Relaxed structures from a DFT study of S on Si's site at the coherent twin boundary on (111) in SiC (F-43m)

They can include metastable forms and reference structures, such as a clean host or a free molecule. Learned potentials proposed many of the starting structures, and made any amorphous part.

A guest at one site (C168SSi167), relaxed in r2SCAN:
336
Lattice="9.2414 -5.3355 0 0 10.671 0 0 0 35.2273" pbc="T T T"
C 7.691 -2.674 1.878
C 3.071 -0.006 1.878
C 6.151 -0.006 1.878
C 9.232 -0.007 1.878
C 1.531 2.662 1.878
C 4.611 2.662 1.878
C 7.692 2.661 1.878
C 3.071 5.33 1.878
C 6.151 5.33 1.878
C 9.232 5.329 1.877
C 1.531 7.997 1.878
C 4.611 7.998 1.878
Si 9.231 -3.563 2.505
Si 4.611 -0.895 2.506
Si 7.691 -0.896 2.506
Si 3.071 1.772 2.506
Si 6.151 1.772 2.506
Si 9.232 1.771 2.506
Si 1.531 4.44 2.506
Si 4.611 4.44 2.506
Si 7.691 4.44 2.506
Si 3.07 7.108 2.506
Si 6.15 7.108 2.506
Si 1.53 9.775 2.505
C 9.229 -3.564 4.392
C 4.609 -0.896 4.394
C 7.689 -0.897 4.394
C 3.069 1.771 4.393
C 6.149 1.771 4.394
C 9.23 1.769 4.393
C 1.529 4.439 4.394
C 4.609 4.439 4.394
C 7.689 4.439 4.393
C 3.068 7.107 4.394
C 6.147 7.108 4.393
C 1.528 9.774 4.392
Si 6.149 -1.785 5.023
Si 9.229 -1.787 5.021
Si 1.527 0.881 5.019
Si 4.608 0.882 5.021
Si 7.689 0.881 5.022
Si 3.068 3.549 5.021
Si 6.149 3.55 5.021
Si 9.23 3.548 5.019
Si 1.529 6.216 5.023
Si 4.608 6.218 5.022
Si 7.688 6.218 5.019
Si 3.068 8.885 5.021
C 6.147 -1.784 6.911
C 9.228 -1.787 6.908
C 1.523 0.879 6.903
C 4.605 0.881 6.91
C 7.687 0.879 6.91
C 3.066 3.547 6.91
C 6.148 3.549 6.909
C 9.228 3.545 6.902
C 1.528 6.215 6.911
C 4.605 6.217 6.91
C 7.685 6.219 6.902
C 3.066 8.884 6.908
Si 7.687 -2.676 7.541
Si 3.06 -0.008 7.541
Si 6.145 -0.006 7.544
Si 9.228 -0.01 7.542
Si 1.523 2.653 7.541
Si 4.607 2.66 7.537
Si 7.69 2.659 7.54
Si 3.068 5.324 7.544
Si 6.148 5.329 7.54
Si 9.222 5.324 7.536
Si 1.527 7.995 7.541
Si 4.606 7.996 7.542
C 7.687 -2.673 9.434
C 3.057 -0.007 9.432
C 6.142 -0.002 9.447
C 9.228 -0.009 9.434
C 1.523 2.65 9.432
C 4.609 2.66 9.437
C 7.689 2.657 9.43
C 3.07 5.319 9.447
C 6.146 5.329 9.43
C 9.217 5.321 9.412
C 1.529 7.993 9.434
C 4.607 7.996 9.434
Si 4.586 0.883 10.036
Si 3.058 3.529 10.036
Si 6.147 -1.785 10.06
Si 9.23 -1.789 10.061
Si 1.509 0.871 10.092
Si 7.693 0.885 10.064
Si 6.159 3.555 10.057
Si 9.228 3.551 10.06
Si 1.528 6.215 10.06
Si 4.613 6.219 10.064
Si 7.69 6.215 10.06
Si 3.066 8.888 10.061
C 6.148 -1.763 11.946
C 9.231 -1.791 11.946
C 1.443 0.833 11.91
C 7.711 0.881 11.95
C 9.234 3.53 11.946
C 6.175 3.565 11.94
C 1.547 6.205 11.946
C 4.619 6.236 11.95
C 7.674 6.231 11.946
C 3.065 8.888 11.946
C 4.664 0.893 11.951
C 3.106 3.592 11.951
Si 6.155 -3.549 12.573
Si 1.522 -0.865 12.553
Si 4.593 -0.913 12.579
Si 7.697 -0.893 12.575
Si 0.013 1.749 12.553
Si 6.202 1.804 12.592
Si 1.507 4.434 12.579
Si 4.664 4.468 12.592
Si 7.713 4.453 12.566
Si 0.005 7.104 12.573
Si 3.076 7.112 12.575
S 3.522 2.033 12.756
C 9.24 -3.558 14.453
C 6.164 -3.548 14.462
C 4.622 -0.883 14.459
C 7.705 -0.889 14.461
C 3.114 1.797 14.496
C 6.186 1.779 14.474
C 1.547 4.443 14.459
C 7.708 4.45 14.46
C 4.634 4.467 14.473
C 0.01 7.111 14.462
C 3.083 7.116 14.461
C 1.539 9.78 14.453
Si 4.624 -2.669 15.089
Si 7.706 -2.666 15.084
Si 0.008 0.004 15.084
Si 3.072 -0.025 15.077
Si 6.173 0.003 15.092
Si 1.514 2.672 15.077
Si 4.672 2.697 15.1
Si 7.721 2.673 15.095
Si 0.001 5.338 15.089
Si 3.089 5.343 15.092
Si 6.176 5.349 15.095
Si 1.545 8.006 15.084
C 4.628 -2.662 16.975
C 7.711 -2.664 16.974
C 0.009 0.004 16.975
C 3.09 0.014 16.963
C 6.169 0.003 16.976
C 1.558 2.668 16.963
C 4.642 2.679 16.985
C 7.714 2.674 16.981
C 0.009 5.339 16.975
C 3.087 5.34 16.976
C 6.173 5.343 16.981
C 1.549 8.009 16.974
Si 7.712 -4.441 17.606
Si 3.089 -1.772 17.599
Si 6.17 -1.775 17.604
Si 1.548 0.893 17.599
Si 4.633 0.898 17.602
Si 7.71 0.894 17.604
Si 0.01 3.56 17.599
Si 3.095 3.563 17.602
Si 6.178 3.566 17.613
Si 1.548 6.23 17.604
Si 4.63 6.229 17.604
Si 0.011 8.899 17.606
C 7.71 -4.442 19.493
C 3.088 -1.772 19.487
C 6.169 -1.776 19.491
C 1.549 0.894 19.487
C 4.628 0.893 19.489
C 7.709 0.892 19.491
C 0.01 3.559 19.487
C 3.088 3.561 19.489
C 6.172 3.563 19.497
C 1.547 6.229 19.491
C 4.628 6.229 19.491
C 0.009 8.897 19.493
Si 6.169 -3.554 20.119
Si 1.548 -0.885 20.118
Si 4.629 -0.885 20.118
Si 7.709 -0.887 20.117
Si 0.008 1.782 20.118
Si 3.088 1.782 20.117
Si 6.169 1.782 20.119
Si 1.548 4.45 20.118
Si 4.628 4.45 20.119
Si 7.711 4.451 20.122
Si 0.007 7.118 20.119
Si 3.087 7.119 20.117
C 6.166 -3.555 22.006
C 1.546 -0.886 22.006
C 4.626 -0.887 22.005
C 7.707 -0.887 22.005
C 0.006 1.781 22.006
C 3.086 1.781 22.005
C 6.166 1.781 22.006
C 1.546 4.449 22.005
C 4.626 4.449 22.006
C 7.708 4.449 22.009
C 0.005 7.117 22.006
C 3.086 7.118 22.005
Si 4.626 -2.665 22.633
Si 7.707 -2.666 22.633
Si 0.006 0.003 22.635
Si 3.086 0.003 22.633
Si 6.166 0.002 22.633
Si 1.546 2.67 22.633
Si 4.626 2.67 22.634
Si 7.706 2.67 22.634
Si 0.005 5.338 22.633
Si 3.085 5.338 22.633
Si 6.166 5.338 22.634
Si 1.545 8.006 22.633
C 4.624 -2.667 24.52
C 7.704 -2.667 24.52
C 0.004 0.001 24.521
C 3.084 0.001 24.52
C 6.164 0.001 24.52
C 1.544 2.669 24.52
C 4.624 2.669 24.52
C 7.704 2.669 24.521
C 0.003 5.337 24.52
C 3.083 5.337 24.52
C 6.164 5.337 24.521
C 1.543 8.005 24.52
Si 7.704 -4.445 25.153
Si 3.083 -1.777 25.153
Si 6.164 -1.778 25.153
Si 1.543 0.89 25.153
Si 4.624 0.89 25.153
Si 7.704 0.89 25.153
Si 0.003 3.558 25.153
Si 3.083 3.558 25.153
Si 6.164 3.558 25.153
Si 1.543 6.226 25.153
Si 4.623 6.226 25.153
Si 0.003 8.894 25.153
C 7.702 -4.447 27.046
C 3.081 -1.779 27.045
C 6.161 -1.779 27.045
C 1.541 0.889 27.046
C 4.621 0.889 27.045
C 7.702 0.889 27.046
C 0 3.557 27.045
C 3.081 3.557 27.045
C 6.161 3.557 27.046
C 1.541 6.224 27.045
C 4.621 6.224 27.046
C 0 8.892 27.046
Si 4.621 -2.668 27.672
Si 7.701 -2.668 27.672
Si 0 -0.001 27.672
Si 3.081 -0.001 27.672
Si 6.161 -0.001 27.672
Si 1.54 2.667 27.672
Si 4.621 2.667 27.672
Si 7.701 2.667 27.672
Si 0 5.335 27.672
Si 3.081 5.335 27.672
Si 6.161 5.335 27.672
Si 1.54 8.003 27.672
C 7.699 -2.67 29.559
C 3.078 -0.002 29.559
C 6.159 -0.002 29.559
C 9.239 -0.002 29.559
C 1.538 2.666 29.559
C 4.619 2.666 29.559
C 7.699 2.666 29.559
C 3.078 5.334 29.559
C 6.159 5.334 29.559
C 9.239 5.334 29.559
C 1.538 8.001 29.559
C 4.619 8.001 29.559
Si 9.239 -3.559 30.187
Si 4.618 -0.891 30.187
Si 7.699 -0.891 30.187
Si 3.078 1.776 30.187
Si 6.158 1.776 30.187
Si 9.239 1.776 30.187
Si 1.538 4.444 30.187
Si 4.618 4.444 30.187
Si 7.699 4.444 30.187
Si 3.078 7.112 30.187
Si 6.158 7.112 30.187
Si 1.538 9.78 30.187
C 9.237 -3.56 32.074
C 4.616 -0.892 32.074
C 7.697 -0.893 32.074
C 3.076 1.775 32.074
C 6.156 1.775 32.074
C 9.237 1.775 32.074
C 1.536 4.443 32.074
C 4.616 4.443 32.074
C 7.697 4.443 32.074
C 3.076 7.111 32.074
C 6.156 7.111 32.074
C 1.536 9.779 32.074
Si 6.156 -1.782 32.703
Si 9.236 -1.782 32.702
Si 1.535 0.886 32.702
Si 4.616 0.886 32.703
Si 7.696 0.886 32.703
Si 3.076 3.554 32.703
Si 6.156 3.554 32.703
Si 9.236 3.554 32.702
Si 1.535 6.221 32.703
Si 4.616 6.221 32.703
Si 7.696 6.221 32.702
Si 3.075 8.889 32.702
C 6.154 -1.783 34.59
C 9.234 -1.783 34.59
C 1.533 0.885 34.59
C 4.614 0.885 34.59
C 7.694 0.885 34.59
C 3.074 3.552 34.59
C 6.154 3.552 34.59
C 9.234 3.552 34.59
C 1.533 6.22 34.59
C 4.614 6.22 34.59
C 7.694 6.22 34.59
C 3.073 8.888 34.59
Si 7.693 -2.673 35.218
Si 3.073 -0.005 35.218
Si 6.153 -0.005 35.218
Si 9.234 -0.005 35.218
Si 1.533 2.663 35.218
Si 4.613 2.663 35.218
Si 7.694 2.663 35.218
Si 3.073 5.331 35.218
Si 6.153 5.331 35.218
Si 9.234 5.331 35.218
Si 1.533 7.998 35.218
Si 4.613 7.999 35.218

A guest at one site (C168SSi167), relaxed in r2SCAN:
336
Lattice="9.2414 -5.3355 0 0 10.671 0 0 0 35.2273" pbc="T T T"
C 4.629 -2.673 1.878
C 7.709 -2.673 1.878
C 0.008 -0.005 1.878
C 3.089 -0.005 1.878
C 6.169 -0.005 1.877
C 1.548 2.663 1.878
C 4.629 2.663 1.878
C 7.71 2.663 1.878
C 0.009 5.331 1.878
C 3.089 5.331 1.878
C 6.169 5.33 1.878
C 1.549 7.999 1.878
Si 6.17 -3.563 2.506
Si 1.549 -0.894 2.506
Si 4.629 -0.894 2.505
Si 7.71 -0.894 2.506
Si 0.009 1.774 2.506
Si 3.089 1.774 2.506
Si 6.17 1.774 2.505
Si 1.549 4.442 2.506
Si 4.629 4.441 2.506
Si 7.71 4.441 2.506
Si 0.01 7.11 2.506
Si 3.09 7.109 2.506
C 1.551 -0.895 4.394
C 4.631 -0.896 4.392
C 7.712 -0.895 4.393
C 0.011 1.772 4.394
C 3.091 1.773 4.393
C 6.172 1.773 4.392
C 1.551 4.44 4.394
C 4.631 4.44 4.394
C 7.712 4.44 4.394
C 0.012 7.109 4.393
C 3.092 7.108 4.394
C 6.171 7.106 4.393
Si 7.712 -4.454 5.022
Si 3.092 -1.784 5.021
Si 6.171 -1.786 5.019
Si 1.552 0.883 5.021
Si 4.633 0.883 5.019
Si 7.713 0.884 5.019
Si 0.011 3.551 5.021
Si 3.092 3.551 5.021
Si 6.172 3.55 5.021
Si 1.552 6.219 5.022
Si 4.631 6.218 5.023
Si 0.011 8.887 5.023
C 7.714 -4.455 6.91
C 3.093 -1.785 6.908
C 6.173 -1.789 6.902
C 1.555 0.883 6.91
C 4.637 0.88 6.903
C 7.717 0.885 6.902
C 3.094 3.548 6.91
C 6.173 3.55 6.908
C 0.012 3.55 6.909
C 1.554 6.218 6.91
C 4.631 6.216 6.911
C 0.013 8.888 6.911
Si 4.633 -2.675 7.541
Si 7.712 -2.676 7.54
Si 0.015 -0.005 7.544
Si 3.1 -0.007 7.541
Si 6.179 -0.01 7.536
Si 1.552 2.661 7.537
Si 4.636 2.655 7.541
Si 7.714 2.661 7.541
Si 0.012 5.331 7.54
Si 3.092 5.326 7.544
Si 6.173 5.327 7.542
Si 1.554 7.997 7.542
C 7.712 -2.677 9.43
C 0.018 0 9.447
C 3.103 -0.006 9.432
C 6.185 -0.013 9.412
C 1.551 2.662 9.437
C 4.637 2.652 9.432
C 7.714 2.664 9.434
C 0.014 5.331 9.43
C 3.09 5.321 9.447
C 6.173 5.328 9.434
C 1.553 7.997 9.434
C 4.631 7.994 9.434
Si 1.574 0.884 10.036
Si 3.102 3.531 10.036
Si 7.708 -4.449 10.064
Si 3.094 -1.782 10.061
Si 6.173 -1.783 10.06
Si 4.651 0.872 10.092
Si 7.711 0.881 10.06
Si 6.171 3.548 10.061
Si 0.001 3.557 10.057
Si 1.547 6.22 10.064
Si 4.631 6.216 10.06
Si 0.013 8.888 10.06
C 3.094 -1.781 11.946
C 6.167 -1.804 11.946
C 9.226 -1.769 11.94
C 4.718 0.833 11.91
C 7.727 0.897 11.946
C 6.17 3.546 11.946
C 1.541 6.238 11.95
C 4.612 6.206 11.946
C 7.691 6.218 11.95
C 0.012 8.909 11.947
C 1.496 0.895 11.951
C 3.053 3.593 11.951
Si 9.199 -3.53 12.592
Si 4.638 -0.864 12.553
Si 7.688 -0.881 12.566
Si 6.148 1.751 12.553
Si 4.653 4.435 12.58
Si 7.703 4.444 12.574
Si 1.495 4.47 12.592
Si 0.004 7.123 12.573
Si 3.083 7.113 12.574
Si 6.155 7.106 12.573
Si 1.566 9.76 12.579
S 2.641 2.032 12.755
C 9.215 -3.555 14.473
C 1.538 -0.882 14.459
C 4.621 -0.89 14.453
C 7.692 -0.884 14.46
C 3.045 1.799 14.495
C 6.161 1.779 14.453
C 9.237 1.789 14.462
C 4.613 4.445 14.459
C 7.696 4.448 14.461
C 1.525 4.468 14.473
C 3.077 7.118 14.461
C 6.15 7.113 14.462
Si 4.615 -2.664 15.084
Si 7.68 -2.661 15.095
Si 3.088 -0.024 15.077
Si 6.151 0.005 15.084
Si 9.225 0.015 15.095
Si 1.487 2.698 15.1
Si 4.645 2.673 15.077
Si 7.695 2.671 15.084
Si 3.07 5.345 15.092
Si 6.158 5.34 15.089
Si 9.228 5.34 15.092
Si 1.535 8.004 15.089
C 4.61 -2.661 16.974
C 7.687 -2.66 16.981
C 3.069 0.016 16.963
C 6.151 0.006 16.975
C 9.228 0.009 16.981
C 1.518 2.681 16.985
C 4.601 2.67 16.963
C 7.69 2.673 16.974
C 3.072 5.342 16.976
C 6.15 5.34 16.975
C 9.232 5.34 16.976
C 1.531 8.01 16.975
Si 7.691 -4.44 17.604
Si 3.07 -1.771 17.599
Si 6.149 -1.771 17.606
Si 9.223 -1.768 17.613
Si 1.526 0.899 17.602
Si 4.612 0.894 17.599
Si 7.688 0.896 17.606
Si 3.065 3.564 17.602
Si 6.149 3.562 17.599
Si 9.231 3.562 17.604
Si 1.53 6.231 17.604
Si 4.611 6.232 17.604
C 7.692 -4.442 19.491
C 3.071 -1.77 19.487
C 6.151 -1.773 19.493
C 9.229 -1.771 19.497
C 1.531 0.895 19.489
C 4.61 0.895 19.487
C 7.691 0.895 19.493
C 3.071 3.562 19.489
C 6.149 3.561 19.487
C 9.232 3.561 19.49
C 1.532 6.23 19.491
C 4.612 6.231 19.49
Si 6.152 -3.552 20.119
Si 9.232 -3.552 20.119
Si 1.531 -0.883 20.117
Si 4.611 -0.883 20.118
Si 7.69 -0.883 20.122
Si 3.071 1.784 20.117
Si 6.151 1.783 20.118
Si 9.232 1.783 20.119
Si 1.531 4.452 20.119
Si 4.611 4.452 20.117
Si 7.691 4.45 20.117
Si 3.072 7.121 20.117
C 6.154 -3.553 22.006
C 9.234 -3.553 22.006
C 1.533 -0.885 22.005
C 4.613 -0.884 22.006
C 7.693 -0.885 22.009
C 3.073 1.783 22.005
C 6.153 1.783 22.006
C 9.234 1.782 22.006
C 7.693 4.45 22.005
C 1.533 4.451 22.006
C 4.614 4.45 22.005
C 3.074 7.119 22.005
Si 9.234 -5.332 22.633
Si 4.614 -2.663 22.633
Si 7.694 -2.664 22.634
Si 3.073 0.004 22.633
Si 6.153 0.004 22.635
Si 9.235 0.004 22.634
Si 1.534 2.672 22.633
Si 4.613 2.672 22.633
Si 7.694 2.671 22.633
Si 3.074 5.34 22.633
Si 6.154 5.339 22.633
Si 1.534 8.007 22.633
C 9.236 -5.333 24.52
C 4.616 -2.665 24.52
C 7.697 -2.665 24.521
C 3.076 0.003 24.52
C 6.156 0.003 24.521
C 9.237 0.003 24.521
C 1.536 2.67 24.52
C 4.616 2.671 24.52
C 7.696 2.67 24.52
C 3.076 5.339 24.52
C 6.156 5.338 24.52
C 1.536 8.006 24.52
Si 7.697 -4.444 25.153
Si 3.076 -1.776 25.153
Si 6.157 -1.776 25.153
Si 9.237 -1.776 25.153
Si 1.536 0.892 25.153
Si 4.616 0.892 25.153
Si 7.697 0.892 25.153
Si 3.076 3.56 25.153
Si 6.157 3.559 25.153
Si 9.237 3.559 25.153
Si 1.536 6.227 25.153
Si 4.617 6.227 25.153
C 7.699 -4.445 27.045
C 3.079 -1.777 27.045
C 6.159 -1.777 27.046
C 9.239 -1.777 27.046
C 1.538 0.89 27.045
C 4.619 0.89 27.046
C 7.699 0.89 27.046
C 3.079 3.558 27.045
C 6.159 3.558 27.045
C 9.239 3.558 27.045
C 1.538 6.226 27.045
C 4.619 6.226 27.045
Si 9.24 -5.335 27.672
Si 4.619 -2.667 27.672
Si 7.7 -2.667 27.672
Si 3.079 0.001 27.672
Si 6.159 0.001 27.672
Si 9.24 0.001 27.672
Si 1.539 2.669 27.672
Si 4.619 2.669 27.672
Si 7.7 2.669 27.672
Si 3.079 5.336 27.672
Si 6.159 5.336 27.672
Si 1.539 8.004 27.672
C 4.621 -2.668 29.559
C 7.702 -2.668 29.559
C 0.001 0 29.559
C 3.081 0 29.559
C 6.162 0 29.559
C 1.541 2.667 29.559
C 4.621 2.667 29.559
C 7.702 2.667 29.559
C 0.001 5.335 29.559
C 3.081 5.335 29.559
C 6.162 5.335 29.559
C 1.541 8.003 29.559
Si 6.162 -3.558 30.187
Si 1.541 -0.89 30.187
Si 4.622 -0.89 30.187
Si 7.702 -0.89 30.187
Si 0.001 1.778 30.187
Si 3.082 1.778 30.187
Si 6.162 1.778 30.187
Si 1.541 4.446 30.187
Si 4.622 4.446 30.187
Si 7.702 4.446 30.187
Si 0.001 7.113 30.187
Si 3.082 7.113 30.187
C 6.164 -3.559 32.074
C 1.544 -0.891 32.074
C 4.624 -0.891 32.074
C 7.705 -0.891 32.074
C 0.003 1.777 32.074
C 3.084 1.777 32.074
C 6.164 1.777 32.074
C 1.544 4.444 32.074
C 4.624 4.444 32.074
C 7.705 4.444 32.074
C 0.003 7.112 32.074
C 3.084 7.112 32.074
Si 7.705 -4.448 32.702
Si 3.084 -1.781 32.702
Si 6.165 -1.781 32.702
Si 1.544 0.887 32.702
Si 4.624 0.887 32.702
Si 7.705 0.887 32.702
Si 0.004 3.555 32.703
Si 3.084 3.555 32.702
Si 6.165 3.555 32.702
Si 1.544 6.223 32.702
Si 4.624 6.223 32.702
Si 0.004 8.891 32.702
C 7.707 -4.45 34.59
C 3.087 -1.782 34.59
C 6.167 -1.782 34.59
C 1.546 0.886 34.59
C 4.627 0.886 34.59
C 7.707 0.886 34.59
C 0.006 3.554 34.59
C 3.086 3.554 34.59
C 6.167 3.554 34.59
C 1.546 6.222 34.59
C 4.627 6.221 34.59
C 0.006 8.889 34.59
Si 4.627 -2.671 35.218
Si 7.707 -2.671 35.218
Si 0.006 -0.003 35.218
Si 3.087 -0.003 35.218
Si 6.167 -0.003 35.218
Si 1.546 2.664 35.218
Si 4.627 2.664 35.218
Si 7.708 2.664 35.218
Si 0.006 5.332 35.218
Si 3.087 5.332 35.218
Si 6.167 5.332 35.218
Si 1.547 8 35.218
